Relaxed structures from a DFT study of an adlayer of Cp on Al-terminated Al3Ta(110)

They can include metastable forms and reference structures, such as a clean host or a free molecule. Learned potentials proposed many of the starting structures, and made any amorphous part.

A slab (Al88C40H40Ta24), relaxed in rev-vdW-DF2 with the first 64 atoms held:
192
Lattice="13.8361 0 0 -3.2695 13.4442 0 0 0 27.5" pbc="T T F"
Al 2.39 0.84 6
Al 9.308 0.84 6
Al 0.252 2.521 6
Al 7.17 2.521 6
Al 5.032 4.201 6
Al 11.95 4.201 6
Al 2.893 5.882 6
Al 9.811 5.882 6
Al 0.755 7.562 6
Al 7.673 7.562 6
Al -1.383 9.243 6
Al 5.535 9.243 6
Al 3.397 10.923 6
Al 10.315 10.923 6
Al 1.259 12.604 6
Al 8.177 12.604 6
Al 0 0 7.36
Ta 6.918 0 7.36
Al 4.78 1.681 7.36
Ta 11.698 1.681 7.36
Ta 2.642 3.361 7.36
Al 9.56 3.361 7.36
Al 0.503 5.042 7.36
Ta 7.421 5.042 7.36
Ta -1.635 6.722 7.36
Al 5.283 6.722 7.36
Ta 3.145 8.403 7.36
Al 10.063 8.403 7.36
Al 1.007 10.083 7.36
Ta 7.925 10.083 7.36
Ta -1.131 11.764 7.36
Al 5.787 11.764 7.36
Al 2.39 0.84 8.72
Al 9.308 0.84 8.72
Al 0.252 2.521 8.72
Al 7.17 2.521 8.72
Al 5.032 4.201 8.72
Al 11.95 4.201 8.72
Al 2.893 5.882 8.72
Al 9.811 5.882 8.72
Al 0.755 7.562 8.72
Al 7.673 7.562 8.72
Al -1.383 9.243 8.72
Al 5.535 9.243 8.72
Al 3.397 10.923 8.72
Al 10.315 10.923 8.72
Al 1.259 12.604 8.72
Al 8.177 12.604 8.72
Ta 0 0 10.079
Al 6.918 0 10.079
Ta 4.78 1.681 10.079
Al 11.698 1.681 10.079
Al 2.642 3.361 10.079
Ta 9.56 3.361 10.079
Ta 0.503 5.042 10.079
Al 7.421 5.042 10.079
Al -1.635 6.722 10.079
Ta 5.283 6.722 10.079
Al 3.145 8.403 10.079
Ta 10.063 8.403 10.079
Ta 1.007 10.083 10.079
Al 7.925 10.083 10.079
Al -1.131 11.764 10.079
Ta 5.787 11.764 10.079
Al 2.391 0.842 11.432
Al 9.307 0.839 11.432
Al 0.258 2.521 11.428
Al 7.17 2.515 11.428
Al 5.025 4.201 11.428
Al 11.948 4.208 11.427
Al 2.892 5.881 11.432
Al 9.812 5.883 11.432
Al 0.754 7.561 11.432
Al 7.674 7.564 11.432
Al -1.382 9.237 11.428
Al 5.541 9.243 11.428
Al 3.396 10.93 11.428
Al 10.308 10.923 11.428
Al 1.259 12.605 11.432
Al 8.175 12.603 11.432
Ta 6.918 0 12.733
Ta 11.702 1.687 12.718
Ta 2.641 3.361 12.733
Ta 7.416 5.036 12.718
Ta -1.635 6.722 12.733
Ta 3.149 8.409 12.718
Ta 7.925 10.083 12.733
Ta -1.137 11.758 12.718
Al 4.767 1.665 12.957
Al 0.516 5.058 12.957
Al 10.05 8.387 12.956
Al 5.799 11.78 12.957
Al 0 0 13.072
Al 9.559 3.361 13.072
Al 5.283 6.722 13.072
Al 1.006 10.083 13.072
Al 2.37 0.807 14.143
Al 9.336 0.867 14.143
Al 7.146 2.48 14.137
Al 0.285 2.553 14.137
Al 4.997 4.17 14.137
Al 11.972 4.242 14.136
Al 2.912 5.916 14.144
Al 9.782 5.855 14.144
Al 7.653 7.529 14.143
Al 0.783 7.589 14.143
Al -1.407 9.202 14.137
Al 5.569 9.275 14.137
Al 10.28 10.892 14.136
Al 3.419 10.964 14.136
Al 1.229 12.578 14.143
Al 8.195 12.638 14.143
H 5.362 0.304 16.123
H 13.305 1.665 16.098
H 3.303 1.923 16.123
H 11.3 3.242 16.097
H 7.815 3.482 16.098
H 1.98 4.8 16.123
H 5.81 5.059 16.098
H -0.081 6.418 16.122
H 10.646 7.025 16.124
H 4.753 8.387 16.098
H 8.588 8.645 16.122
H 2.747 9.963 16.097
H -0.737 10.205 16.098
H 7.261 11.523 16.123
H -2.743 11.781 16.097
H 5.201 13.141 16.122
C 9.492 0.061 16.245
C 3.19 0.844 16.245
C 2.092 5.878 16.246
C 9.624 6.662 16.246
C 0.941 6.782 16.245
C 8.475 7.566 16.245
C 7.373 12.601 16.246
C 1.071 13.384 16.246
C -0.377 2.734 16.297
C 6.813 3.08 16.297
C 12.302 3.644 16.297
C 5.656 3.99 16.297
C 4.907 9.456 16.297
C -1.739 9.802 16.297
C 3.749 10.366 16.297
C 10.939 10.712 16.297
C 2.187 0.227 17.043
C 9.855 1.181 17.043
C 9.26 5.542 17.044
C 3.094 6.497 17.044
C 7.471 6.949 17.042
C 1.303 7.902 17.042
C 0.707 12.264 17.044
C 8.375 13.219 17.044
H 9.227 2.046 17.25
H 6.483 7.356 17.249
H 0.675 8.767 17.249
H 1.199 0.633 17.25
C 6.568 2.116 17.311
C 0.502 3.2 17.311
C 4.777 3.524 17.31
C 12.547 4.607 17.311
H 9.887 4.677 17.252
H 4.082 6.092 17.252
C -1.984 8.839 17.311
C 5.785 9.922 17.311
C 10.061 10.246 17.311
C 3.994 11.329 17.311
H 1.334 11.4 17.252
H 9.363 12.814 17.252
C 11.162 1.003 17.516
C 7.953 5.721 17.515
C 2.61 7.725 17.516
C -0.6 12.443 17.516
H 7.222 1.286 17.572
H 1.463 2.76 17.572
H 3.816 3.964 17.571
H 11.892 5.438 17.571
H -1.329 8.009 17.572
H 6.746 9.483 17.572
H 9.099 10.686 17.572
H 3.339 12.159 17.572
C 5.328 2.383 17.909
C -0.05 4.341 17.909
C 10.613 9.105 17.91
C 5.233 11.063 17.91
H 11.719 1.712 18.125
H 7.395 5.013 18.125
H 3.167 8.434 18.125
H -1.158 11.735 18.126
H 4.848 1.771 18.672
H 0.43 4.953 18.673
H 10.132 8.494 18.674
H 5.713 11.675 18.673

A slab (Al88C40H40Ta24), relaxed in rev-vdW-DF2 with the first 64 atoms held:
192
Lattice="13.8361 0 0 -3.2695 13.4442 0 0 0 27.5" pbc="T T F"
Al 2.39 0.84 6
Al 9.308 0.84 6
Al 0.252 2.521 6
Al 7.17 2.521 6
Al 5.032 4.201 6
Al 11.95 4.201 6
Al 2.893 5.882 6
Al 9.811 5.882 6
Al 0.755 7.562 6
Al 7.673 7.562 6
Al -1.383 9.243 6
Al 5.535 9.243 6
Al 3.397 10.923 6
Al 10.315 10.923 6
Al 1.259 12.604 6
Al 8.177 12.604 6
Al 0 0 7.36
Ta 6.918 0 7.36
Al 4.78 1.681 7.36
Ta 11.698 1.681 7.36
Ta 2.642 3.361 7.36
Al 9.56 3.361 7.36
Al 0.503 5.042 7.36
Ta 7.421 5.042 7.36
Ta -1.635 6.722 7.36
Al 5.283 6.722 7.36
Ta 3.145 8.403 7.36
Al 10.063 8.403 7.36
Al 1.007 10.083 7.36
Ta 7.925 10.083 7.36
Ta -1.131 11.764 7.36
Al 5.787 11.764 7.36
Al 2.39 0.84 8.72
Al 9.308 0.84 8.72
Al 0.252 2.521 8.72
Al 7.17 2.521 8.72
Al 5.032 4.201 8.72
Al 11.95 4.201 8.72
Al 2.893 5.882 8.72
Al 9.811 5.882 8.72
Al 0.755 7.562 8.72
Al 7.673 7.562 8.72
Al -1.383 9.243 8.72
Al 5.535 9.243 8.72
Al 3.397 10.923 8.72
Al 10.315 10.923 8.72
Al 1.259 12.604 8.72
Al 8.177 12.604 8.72
Ta 0 0 10.079
Al 6.918 0 10.079
Ta 4.78 1.681 10.079
Al 11.698 1.681 10.079
Al 2.642 3.361 10.079
Ta 9.56 3.361 10.079
Ta 0.503 5.042 10.079
Al 7.421 5.042 10.079
Al -1.635 6.722 10.079
Ta 5.283 6.722 10.079
Al 3.145 8.403 10.079
Ta 10.063 8.403 10.079
Ta 1.007 10.083 10.079
Al 7.925 10.083 10.079
Al -1.131 11.764 10.079
Ta 5.787 11.764 10.079
Al 2.403 0.844 11.441
Al 9.306 0.849 11.448
Al 0.245 2.523 11.441
Al 7.177 2.523 11.439
Al 11.948 4.197 11.441
Al 2.89 5.877 11.353
Al 0.745 7.558 11.445
Al 7.678 7.559 11.36
Al -1.375 9.238 11.448
Al 5.533 9.247 11.432
Al 3.401 10.922 11.448
Al 10.322 10.931 11.43
Al 1.262 12.618 11.436
Al 8.185 12.605 11.425
Al 5.025 4.204 11.484
Al 9.805 5.88 11.496
Ta 11.699 1.674 12.748
Ta 2.626 3.37 12.743
Ta 7.4 5.043 12.73
Ta 3.143 8.391 12.733
Ta 7.933 10.076 12.734
Ta -1.119 11.764 12.736
Ta 6.923 -0.001 12.754
Ta 12.196 6.71 12.757
Al 5.256 6.698 12.943
Al 4.786 1.713 13.012
Al 9.557 3.385 12.992
Al 0.444 4.993 12.961
Al 0.987 10.046 12.991
Al 5.764 11.722 12.999
Al -3.262 13.434 12.981
Al 10.059 8.37 13.056
Al 2.832 5.889 13.911
Al 7.637 7.558 13.921
Al 10.307 10.898 14.132
Al 1.251 12.564 14.14
Al 8.174 12.574 14.132
Al 2.402 0.819 14.184
Al 9.28 0.804 14.177
Al 0.24 2.5 14.188
Al 7.16 2.509 14.184
Al 11.928 4.161 14.194
Al 0.719 7.522 14.176
Al -1.407 9.189 14.176
Al 5.506 9.186 14.152
Al 3.384 10.861 14.208
Al 5.059 4.296 14.338
Al 9.805 5.907 14.361
H 9.392 3.324 15.705
H 0.403 4.991 15.728
H 4.595 6.189 15.807
H 1.08 9.779 15.776
H 8.169 5.375 15.921
H 6.134 10.967 15.905
H 5.46 0.419 16.002
H 12.505 0.28 16.097
C 8.799 2.49 16.07
C -0.173 4.147 16.098
C 0.391 9.008 16.105
H -2.577 12.028 16.116
C 4.452 0.058 16.203
H 3.387 2.022 16.207
H 8.439 8.113 16.17
C 5.305 10.315 16.165
C 10.22 11.705 16.197
C 9.111 12.649 16.222
C 3.289 0.934 16.267
H 2.566 4.42 16.275
C 4.705 5.192 16.276
C 9.333 1.203 16.41
C 9.02 5.899 16.391
C -1.007 9.206 16.369
H 10.403 1.012 16.45
C 0.367 2.895 16.515
C 12.29 4.189 16.492
H -1.438 10.201 16.465
C 3.958 10.761 16.454
C 7.465 2.557 16.561
H 1.431 2.685 16.571
H 11.689 5.095 16.554
H 1.759 7.324 16.64
C 0.741 7.706 16.559
H 6.328 8.371 16.628
C 5.416 8.967 16.602
H 3.702 11.815 16.568
H 6.867 3.465 16.655
C 3.493 4.559 16.826
C 8.751 7.287 16.816
C 9.768 10.527 16.856
C 8.048 12.012 16.907
C 0.869 12.335 16.941
C -1.474 8.03 17.043
H 10.346 9.622 17.009
C 2.319 0.25 17.055
C 3.32 9.681 17.138
H 1.537 11.5 17.117
H 7.087 12.456 17.14
C 8.335 0.533 17.187
C 12.031 2.995 17.228
C -0.417 7.14 17.165
C 4.179 8.588 17.184
H 1.338 0.627 17.322
C 7.215 1.35 17.276
C 13.182 2.222 17.253
C 8.439 10.708 17.251
C 5.66 5.18 17.386
H 6.631 5.673 17.382
H 11.348 7.846 17.389
C -0.442 12.446 17.433
C 9.493 5.246 17.616
H 3.967 7.616 17.626
H 2.324 9.695 17.57
H 11.096 2.741 17.718
H 9.671 4.182 17.721
H -0.456 6.172 17.652
H 7.805 9.972 17.738
H 5.171 13 17.653
H 6.304 1.131 17.828
H 13.289 1.276 17.78
H -0.966 11.698 18.026
C 3.758 4.122 18.103
C 9.093 7.43 18.14
C 5.096 4.519 18.453
C 9.546 6.158 18.637
H 3.077 3.557 18.74
H 9.058 8.35 18.721
H 5.582 4.324 19.409
H 9.859 5.957 19.661

A slab (Al88C40H40Ta24), relaxed in rev-vdW-DF2 with the first 64 atoms held:
192
Lattice="13.8361 0 0 -3.2695 13.4442 0 0 0 27.5" pbc="T T F"
Al 2.39 0.84 6
Al 9.308 0.84 6
Al 0.252 2.521 6
Al 7.17 2.521 6
Al 5.032 4.201 6
Al 11.95 4.201 6
Al 2.893 5.882 6
Al 9.811 5.882 6
Al 0.755 7.562 6
Al 7.673 7.562 6
Al -1.383 9.243 6
Al 5.535 9.243 6
Al 3.397 10.923 6
Al 10.315 10.923 6
Al 1.259 12.604 6
Al 8.177 12.604 6
Al 0 0 7.36
Ta 6.918 0 7.36
Al 4.78 1.681 7.36
Ta 11.698 1.681 7.36
Ta 2.642 3.361 7.36
Al 9.56 3.361 7.36
Al 0.503 5.042 7.36
Ta 7.421 5.042 7.36
Ta -1.635 6.722 7.36
Al 5.283 6.722 7.36
Ta 3.145 8.403 7.36
Al 10.063 8.403 7.36
Al 1.007 10.083 7.36
Ta 7.925 10.083 7.36
Ta -1.131 11.764 7.36
Al 5.787 11.764 7.36
Al 2.39 0.84 8.72
Al 9.308 0.84 8.72
Al 0.252 2.521 8.72
Al 7.17 2.521 8.72
Al 5.032 4.201 8.72
Al 11.95 4.201 8.72
Al 2.893 5.882 8.72
Al 9.811 5.882 8.72
Al 0.755 7.562 8.72
Al 7.673 7.562 8.72
Al -1.383 9.243 8.72
Al 5.535 9.243 8.72
Al 3.397 10.923 8.72
Al 10.315 10.923 8.72
Al 1.259 12.604 8.72
Al 8.177 12.604 8.72
Ta 0 0 10.079
Al 6.918 0 10.079
Ta 4.78 1.681 10.079
Al 11.698 1.681 10.079
Al 2.642 3.361 10.079
Ta 9.56 3.361 10.079
Ta 0.503 5.042 10.079
Al 7.421 5.042 10.079
Al -1.635 6.722 10.079
Ta 5.283 6.722 10.079
Al 3.145 8.403 10.079
Ta 10.063 8.403 10.079
Ta 1.007 10.083 10.079
Al 7.925 10.083 10.079
Al -1.131 11.764 10.079
Ta 5.787 11.764 10.079
Al 2.386 0.837 11.422
Al 9.311 0.838 11.428
Al 0.259 2.519 11.421
Al 7.177 2.52 11.42
Al 5.032 4.206 11.419
Al 11.949 4.207 11.422
Al 2.893 5.882 11.429
Al 9.813 5.88 11.427
Al 0.753 7.564 11.435
Al 7.674 7.561 11.427
Al -1.385 9.238 11.443
Al 5.544 9.242 11.423
Al 3.396 10.928 11.421
Al 10.314 10.918 11.442
Al 1.259 12.597 11.422
Al 8.181 12.6 11.435
Ta 6.928 0.002 12.729
Ta 11.696 1.688 12.716
Ta 2.648 3.366 12.729
Ta 7.423 5.038 12.705
Ta -1.633 6.721 12.735
Ta 3.158 8.398 12.716
Ta 7.93 10.079 12.735
Al 10.035 8.36 12.945
Ta -1.135 11.752 12.865
Al 13.821 0.02 13.017
Al 4.803 1.704 12.984
Al 0.517 5.058 12.959
Al 1.035 10.068 13.016
Al 5.806 11.776 12.959
Al 9.557 3.358 13.069
Al 5.287 6.714 13.07
Al 9.332 0.862 14.14
Al 2.41 0.966 14.076
Al 7.164 2.493 14.123
Al 0.249 2.578 14.122
Al 5.016 4.181 14.122
Al 11.959 4.244 14.124
Al 9.779 5.84 14.133
Al 2.918 5.901 14.14
Al 7.649 7.515 14.134
Al 5.583 9.256 14.125
Al 3.461 10.927 14.122
Al 1.385 12.647 14.075
Al 0.8 7.573 14.153
Al -1.432 9.107 14.179
Al 10.205 10.837 14.176
Al 8.186 12.642 14.153
H -1.343 11.482 14.745
C -0.621 12.399 15.169
H 0.907 0.211 15.839
H 1.012 11 15.83
H 13.189 1.577 16.033
H 2.711 9.816 16.037
C 0.495 11.945 16.011
C -1.321 13.376 16.015
H 11.269 3.246 16.099
H 1.938 4.752 16.078
H -0.104 6.39 16.119
H 10.623 6.981 16.109
H 4.782 8.337 16.096
H 8.56 8.597 16.115
H 7.261 11.474 16.116
H 5.194 13.08 16.083
C 9.477 0.003 16.247
C -0.424 2.631 16.243
H 7.802 3.409 16.198
H 5.766 4.997 16.199
C 2.059 5.824 16.243
C 9.602 6.615 16.232
C 8.45 7.517 16.235
C 3.685 10.277 16.245
C 6.784 3.008 16.254
C 12.291 3.58 16.317
C 5.624 3.912 16.255
C 0.921 6.741 16.256
C 4.87 9.409 16.311
H -0.805 10.073 16.275
H -2.833 11.66 16.276
C 7.364 12.552 16.253
C -1.817 9.669 16.384
C 10.856 10.581 16.39
C 6.422 1.887 17.042
C 4.625 3.288 17.042
C 9.248 5.499 17.037
C 7.454 6.903 17.041
C 9.815 1.114 17.064
C 3.066 6.408 17.058
C 1.293 7.838 17.082
C 8.348 13.166 17.079
H 7.052 1.021 17.239
C 0.505 3.029 17.245
H 3.631 3.687 17.239
H 9.882 4.64 17.247
C 3.859 11.271 17.248
H 9.17 1.965 17.278
C 12.602 4.499 17.345
H 4.043 5.976 17.268
H 6.467 7.311 17.255
H 0.671 8.701 17.315
C 5.696 9.925 17.337
C 0.379 12.542 17.294
H 9.332 12.761 17.307
C -0.71 13.4 17.297
H 1.463 2.547 17.436
C -2.075 8.688 17.38
C 9.971 10.093 17.387
H 3.167 12.089 17.445
C 5.109 2.054 17.5
C 7.942 5.678 17.516
C 11.119 0.942 17.554
C 2.598 7.635 17.552
H -1.412 7.863 17.639
H 6.659 9.517 17.644
H 11.981 5.338 17.659
H 9.013 10.539 17.654
C 0.02 4.17 17.894
C 5.085 11.065 17.89
C 10.52 8.946 17.976
H 2.203 0.533 18.148
H 4.555 1.344 18.102
H 7.39 4.97 18.132
H 1.027 12.326 18.143
H 11.664 1.651 18.174
H 3.164 8.328 18.172
H 0.548 4.744 18.654
H 10.041 8.331 18.736
H 5.524 11.712 18.65

A slab (Al88C45H45Ta24), relaxed in rev-vdW-DF2 with the first 64 atoms held:
202
Lattice="13.8361 0 0 -3.2695 13.4442 0 0 0 27.5" pbc="T T F"
Al 2.39 0.84 6
Al 9.308 0.84 6
Al 0.252 2.521 6
Al 7.17 2.521 6
Al 5.032 4.201 6
Al 11.95 4.201 6
Al 2.893 5.882 6
Al 9.811 5.882 6
Al 0.755 7.562 6
Al 7.673 7.562 6
Al -1.383 9.243 6
Al 5.535 9.243 6
Al 3.397 10.923 6
Al 10.315 10.923 6
Al 1.259 12.604 6
Al 8.177 12.604 6
Al 0 0 7.36
Ta 6.918 0 7.36
Al 4.78 1.681 7.36
Ta 11.698 1.681 7.36
Ta 2.642 3.361 7.36
Al 9.56 3.361 7.36
Al 0.503 5.042 7.36
Ta 7.421 5.042 7.36
Ta -1.635 6.722 7.36
Al 5.283 6.722 7.36
Ta 3.145 8.403 7.36
Al 10.063 8.403 7.36
Al 1.007 10.083 7.36
Ta 7.925 10.083 7.36
Ta -1.131 11.764 7.36
Al 5.787 11.764 7.36
Al 2.39 0.84 8.72
Al 9.308 0.84 8.72
Al 0.252 2.521 8.72
Al 7.17 2.521 8.72
Al 5.032 4.201 8.72
Al 11.95 4.201 8.72
Al 2.893 5.882 8.72
Al 9.811 5.882 8.72
Al 0.755 7.562 8.72
Al 7.673 7.562 8.72
Al -1.383 9.243 8.72
Al 5.535 9.243 8.72
Al 3.397 10.923 8.72
Al 10.315 10.923 8.72
Al 1.259 12.604 8.72
Al 8.177 12.604 8.72
Ta 0 0 10.079
Al 6.918 0 10.079
Ta 4.78 1.681 10.079
Al 11.698 1.681 10.079
Al 2.642 3.361 10.079
Ta 9.56 3.361 10.079
Ta 0.503 5.042 10.079
Al 7.421 5.042 10.079
Al -1.635 6.722 10.079
Ta 5.283 6.722 10.079
Al 3.145 8.403 10.079
Ta 10.063 8.403 10.079
Ta 1.007 10.083 10.079
Al 7.925 10.083 10.079
Al -1.131 11.764 10.079
Ta 5.787 11.764 10.079
Al 2.401 0.841 11.424
Al 9.309 0.856 11.439
Al 0.246 2.525 11.438
Al 7.182 2.523 11.427
Al 11.949 4.209 11.432
Al 2.885 5.871 11.432
Al 0.742 7.562 11.413
Al 7.67 7.563 11.356
Al 5.527 9.242 11.445
Al 3.398 10.925 11.448
Al 10.316 10.933 11.428
Al 1.263 12.612 11.436
Al 8.183 12.609 11.422
Al 5.023 4.195 11.465
Al 9.803 5.888 11.494
Al -1.385 9.239 11.474
Ta 6.935 0.011 12.747
Ta 11.701 1.692 12.738
Ta 2.625 3.343 12.707
Ta 7.392 5.041 12.723
Ta 12.193 6.714 12.736
Ta 3.129 8.399 12.725
Ta 7.926 10.092 12.737
Ta -1.129 11.768 12.741
Al 0.482 5.019 12.92
Al 0 0 12.965
Al 4.787 1.697 12.955
Al 9.563 3.404 12.976
Al 10.056 8.387 13.044
Al 5.766 11.737 12.988
Al 5.182 6.628 13.075
Al 0.953 10.028 13.081
Al 7.597 7.576 13.911
Al 2.364 0.806 14.132
Al 0.736 7.5 14.107
Al 10.292 10.931 14.14
Al 1.248 12.598 14.145
Al 8.182 12.602 14.133
Al 9.319 0.827 14.161
Al 0.225 2.522 14.188
Al 7.218 2.504 14.17
Al 11.936 4.219 14.168
Al 2.813 5.774 14.17
Al 5.474 9.196 14.164
Al 3.345 10.88 14.186
Al 5.072 4.119 14.294
Al -1.465 9.22 14.262
Al 9.773 5.92 14.358
H 9.608 3.344 15.645
H 0.25 5.217 15.668
H 5.37 0.84 15.751
H 3.157 2.181 15.864
H 8.088 5.371 15.905
H 6.144 10.951 15.868
C 8.998 2.527 16.02
H -0.412 8.441 15.981
H 1.811 8.445 15.962
C 4.45 0.406 16.144
H 12.527 0.392 16.118
C 3.171 1.121 16.131
C -0.271 4.345 16.05
H 3.794 4.379 16.088
H 3.57 6.678 16.102
H 8.204 8.127 16.097
H -2.546 12.097 16.142
C 2.527 6.345 16.246
H 5.673 6.374 16.188
C 5.261 10.387 16.157
C 10.238 11.811 16.172
C 9.136 12.757 16.198
C 8.926 5.949 16.341
C 1.539 7.447 16.326
C -1.303 9.011 16.308
C 3.938 10.974 16.322
H 3.787 12.055 16.302
H 10.569 1.034 16.419
C 9.504 1.242 16.381
H 1.423 2.973 16.447
C 0.343 3.088 16.388
C 4.847 4.258 16.392
C 7.658 2.623 16.477
H 7.102 3.554 16.554
C 12.249 4.345 16.574
H 11.599 5.214 16.634
C 9.739 10.583 16.689
C 5.517 5.499 16.82
C 8.53 7.314 16.754
C 5.264 9.148 16.846
H 10.3 9.664 16.811
H -0.261 10.934 16.842
C 8.029 12.078 16.771
H 11.31 7.178 16.855
H 6.114 8.473 16.949
C 8.393 10.749 17.027
H 7.063 12.51 16.99
C 8.48 0.592 17.143
C 3.199 10.067 17.141
C 2.416 0.605 17.228
C 7.373 1.422 17.196
C 13.237 2.388 17.211
C 11.75 8.12 17.169
C -0.882 10.11 17.177
C 1.141 12.955 17.232
C 12.072 3.134 17.302
C 2.293 5.548 17.425
C 3.997 8.96 17.435
H 7.732 9.986 17.424
H 1.423 0.926 17.523
C 0.83 7.279 17.531
H 2.167 10.195 17.467
H 1.95 12.298 17.542
C 4.909 3.393 17.585
C 9.392 5.338 17.597
H 5.283 13.059 17.617
H 6.445 1.212 17.715
H 13.394 1.429 17.698
H 4.44 2.419 17.68
H 9.651 4.291 17.714
H 2.854 4.67 17.733
H 11.18 2.846 17.851
C -0.106 13.071 17.878
H 0.105 7.963 17.955
H 3.694 8.089 18.014
C 5.972 5.352 18.105
C 8.781 7.481 18.09
C 1.257 6.099 18.164
C 11.702 8.664 18.43
C -1.398 9.903 18.433
C 5.57 4.055 18.586
C 9.311 6.249 18.614
H 6.559 6.081 18.66
H 8.652 8.399 18.66
H -0.435 12.487 18.733
H 0.855 5.698 19.094
H 11.189 8.24 19.29
H -1.285 10.551 19.302
H 5.772 3.664 19.583
H 9.578 6.069 19.655

A slab (Al88C45H45Ta24), relaxed in rev-vdW-DF2 with the first 64 atoms held:
202
Lattice="13.8361 0 0 -3.2695 13.4442 0 0 0 27.5" pbc="T T F"
Al 2.39 0.84 6
Al 9.308 0.84 6
Al 0.252 2.521 6
Al 7.17 2.521 6
Al 5.032 4.201 6
Al 11.95 4.201 6
Al 2.893 5.882 6
Al 9.811 5.882 6
Al 0.755 7.562 6
Al 7.673 7.562 6
Al -1.383 9.243 6
Al 5.535 9.243 6
Al 3.397 10.923 6
Al 10.315 10.923 6
Al 1.259 12.604 6
Al 8.177 12.604 6
Al 0 0 7.36
Ta 6.918 0 7.36
Al 4.78 1.681 7.36
Ta 11.698 1.681 7.36
Ta 2.642 3.361 7.36
Al 9.56 3.361 7.36
Al 0.503 5.042 7.36
Ta 7.421 5.042 7.36
Ta -1.635 6.722 7.36
Al 5.283 6.722 7.36
Ta 3.145 8.403 7.36
Al 10.063 8.403 7.36
Al 1.007 10.083 7.36
Ta 7.925 10.083 7.36
Ta -1.131 11.764 7.36
Al 5.787 11.764 7.36
Al 2.39 0.84 8.72
Al 9.308 0.84 8.72
Al 0.252 2.521 8.72
Al 7.17 2.521 8.72
Al 5.032 4.201 8.72
Al 11.95 4.201 8.72
Al 2.893 5.882 8.72
Al 9.811 5.882 8.72
Al 0.755 7.562 8.72
Al 7.673 7.562 8.72
Al -1.383 9.243 8.72
Al 5.535 9.243 8.72
Al 3.397 10.923 8.72
Al 10.315 10.923 8.72
Al 1.259 12.604 8.72
Al 8.177 12.604 8.72
Ta 0 0 10.079
Al 6.918 0 10.079
Ta 4.78 1.681 10.079
Al 11.698 1.681 10.079
Al 2.642 3.361 10.079
Ta 9.56 3.361 10.079
Ta 0.503 5.042 10.079
Al 7.421 5.042 10.079
Al -1.635 6.722 10.079
Ta 5.283 6.722 10.079
Al 3.145 8.403 10.079
Ta 10.063 8.403 10.079
Ta 1.007 10.083 10.079
Al 7.925 10.083 10.079
Al -1.131 11.764 10.079
Ta 5.787 11.764 10.079
Al 2.402 0.839 11.423
Al 9.311 0.854 11.438
Al 0.248 2.524 11.438
Al 7.183 2.521 11.427
Al 11.951 4.207 11.433
Al 2.887 5.869 11.433
Al 0.744 7.56 11.412
Al 7.671 7.561 11.357
Al 5.529 9.24 11.444
Al 3.4 10.924 11.448
Al 10.318 10.932 11.428
Al 1.265 12.611 11.436
Al 8.184 12.607 11.422
Al 5.025 4.193 11.465
Al 9.804 5.886 11.494
Al -1.383 9.237 11.474
Ta 6.939 0.008 12.747
Ta 11.705 1.688 12.738
Ta 2.629 3.34 12.707
Ta 7.396 5.037 12.723
Ta 12.197 6.71 12.736
Ta 3.132 8.395 12.725
Ta 7.929 10.088 12.737
Ta -1.126 11.764 12.74
Al 0.486 5.015 12.921
Al 4.79 1.693 12.954
Al 9.567 3.401 12.976
Al 10.06 8.383 13.044
Al 5.769 11.733 12.988
Al -3.267 13.44 12.965
Al 5.185 6.625 13.075
Al 0.956 10.025 13.082
Al 7.602 7.571 13.912
Al 2.368 0.801 14.13
Al 0.742 7.495 14.104
Al 10.297 10.926 14.139
Al 1.252 12.592 14.146
Al 8.187 12.596 14.134
Al 9.325 0.822 14.16
Al 0.231 2.518 14.188
Al 7.222 2.497 14.171
Al 11.942 4.213 14.169
Al 2.819 5.769 14.172
Al 5.479 9.192 14.164
Al 3.349 10.874 14.186
Al 5.077 4.114 14.293
Al -1.46 9.214 14.263
Al 9.778 5.914 14.358
H 9.621 3.329 15.646
H 0.27 5.204 15.668
H 5.384 0.821 15.754
H 3.171 2.162 15.861
H 8.097 5.354 15.905
H 6.156 10.937 15.871
C 9.011 2.511 16.02
H -0.405 8.419 15.98
H 1.814 8.432 15.965
C 4.463 0.386 16.143
H 12.54 0.376 16.122
C 3.184 1.102 16.129
C -0.253 4.333 16.051
H 3.806 4.365 16.09
H 3.585 6.674 16.102
H 8.203 8.108 16.105
H -2.535 12.08 16.142
C 2.545 6.337 16.25
H 5.688 6.356 16.198
C 5.272 10.373 16.157
C 10.248 11.794 16.171
C 9.147 12.742 16.201
C 8.934 5.932 16.341
C 1.55 7.432 16.33
C -1.293 8.993 16.308
C 3.949 10.959 16.322
H 3.8 12.041 16.304
H 10.581 1.017 16.418
C 9.517 1.227 16.381
H 1.44 2.958 16.447
C 0.359 3.076 16.389
C 4.859 4.24 16.393
C 7.67 2.607 16.475
H 7.115 3.539 16.555
C 12.266 4.334 16.571
H 11.617 5.204 16.633
C 9.749 10.566 16.689
C 5.531 5.478 16.826
H 11.311 7.165 16.85
C 8.535 7.296 16.759
C 5.275 9.134 16.848
H 10.309 9.647 16.809
H -0.243 10.911 16.847
C 8.041 12.063 16.776
H 6.124 8.458 16.95
C 8.404 10.734 17.03
H 7.076 12.496 16.998
C 8.493 0.576 17.142
C 3.211 10.054 17.143
C 2.428 0.586 17.225
C 7.385 1.406 17.194
C 13.251 2.375 17.209
C 11.755 8.104 17.167
C -0.868 10.089 17.18
C 1.152 12.935 17.232
C 12.087 3.122 17.298
C 2.316 5.539 17.429
C 4.008 8.947 17.438
H 7.744 9.971 17.429
H 1.435 0.907 17.519
C 0.84 7.259 17.534
H 2.179 10.181 17.47
H 1.96 12.279 17.543
C 4.919 3.37 17.581
C 9.406 5.319 17.593
H 5.296 13.043 17.616
H 6.457 1.195 17.713
H 13.407 1.416 17.696
H 4.449 2.396 17.672
H 9.668 4.273 17.708
H 2.883 4.665 17.738
H 11.194 2.833 17.845
C -0.095 13.052 17.876
H 0.107 7.936 17.956
H 3.706 8.077 18.018
C 5.986 5.324 18.11
C 8.79 7.459 18.094
C 1.276 6.082 18.167
C 11.71 8.645 18.428
C -1.385 9.881 18.435
C 5.582 4.026 18.585
C 9.325 6.227 18.613
H 6.574 6.05 18.668
H 8.659 8.376 18.667
H -0.426 12.469 18.731
H 0.876 5.678 19.097
H 11.195 8.221 19.288
H -1.271 10.527 19.305
H 5.783 3.63 19.58
H 9.595 6.045 19.654
